Relaxed crystal structures

WTeO6 (P21/c), relaxed in HSE06:
{"group": "P2_1/c", "cell": {"a": 5.152, "b": 5.264, "c": 8.991, "beta": 124.95}, "sites": [["W", "2a", 0, 0, 0], ["Te", "2d", 0.5, 0, 0.5], ["O", "4e", 0.1695, 0.0109, 0.2499], ["O", "4e", 0.2495, 0.7115, 0.0404], ["O", "4e", 0.3309, 0.2105, 0.0398]]}

TeO3 (R-3c), relaxed in HSE06:
{"group": "R-3c", "cell": {"a": 4.959, "c": 13.006}, "sites": [["Te", "6b", 0, 0, 0], ["O", "18e", 0.6283, 0, 0.25]]}

CdGeTeO6 (P312), relaxed in HSE06:
{"group": "P312", "cell": {"a": 5.038, "c": 4.912}, "sites": [["Cd", "1a", 0, 0, 0], ["Ge", "1d", "1/3", "2/3", 0.5], ["Te", "1f", "2/3", "1/3", 0.5], ["O", "6l", 0.3692, -0.0033, 0.2865]]}

Na2GeTeO6 (R3), relaxed in HSE06:
{"group": "R3", "cell": {"a": 5.102, "c": 16.029}, "sites": [["Na", "3a", 0, 0, 0.358], ["Na", "3a", 0, 0, 0.6385], ["Ge", "3a", 0, 0, 0.1612], ["Te", "3a", 0, 0, 0.8366], ["O", "9b", 0.3238, 0.0472, 0.2334], ["O", "9b", 0.6709, 0.9496, 0.7656]]}

Cd2ZnTeO6 (R3), relaxed in HSE06:
{"group": "R3", "cell": {"a": 5.382, "c": 14.758}, "sites": [["Cd", "3a", 0, 0, 0.363], ["Cd", "3a", 0, 0, 0.6307], ["Zn", "3a", 0, 0, 0.1492], ["Te", "3a", 0, 0, 0.8442], ["O", "9b", 0.3441, 0.0561, 0.2462], ["O", "9b", 0.709, 0.9875, 0.7635]]}

MgCd2TeO6 (R3), relaxed in HSE06:
{"group": "R3", "cell": {"a": 5.359, "c": 14.825}, "sites": [["Cd", "3a", 0, 0, 0.364], ["Cd", "3a", 0, 0, 0.6297], ["Mg", "3a", 0, 0, 0.1535], ["Te", "3a", 0, 0, 0.8409], ["O", "9b", 0.3408, 0.0549, 0.2425], ["O", "9b", 0.7054, 0.9831, 0.7613]]}

Sr2ZnTeO6 (C2/m), relaxed in HSE06:
{"group": "I2/m", "cell": {"a": 5.669, "b": 5.612, "c": 7.907, "beta": 90.24}, "sites": [["Sr", "4i", 0.5037, 0, 0.2498], ["Zn", "2a", 0, 0, 0], ["Te", "2c", 0.5, 0.5, 0], ["O", "4i", 0.06, 0, 0.2617], ["O", "8j", 0.2636, 0.2601, -0.032]]}

CdSnTeO6 (P312), relaxed in HSE06:
{"group": "P312", "cell": {"a": 5.272, "c": 4.478}, "sites": [["Sn", "1a", 0, 0, 0], ["Cd", "1d", "1/3", "2/3", 0.5], ["Te", "1f", "2/3", "1/3", 0.5], ["O", "6l", 0.3526, 0.0432, 0.2564]]}

CdSnTeO6 (R3), relaxed in HSE06:
{"group": "R3", "cell": {"a": 5.291, "c": 15.588}, "sites": [["Cd", "3a", 0, 0, 0.362], ["Sn", "3a", 0, 0, 0.1644], ["Te", "3a", 0, 0, 0.8471], ["O", "9b", 0.3366, 0.0621, 0.2453], ["O", "9b", 0.6967, 0.9849, 0.7709]]}
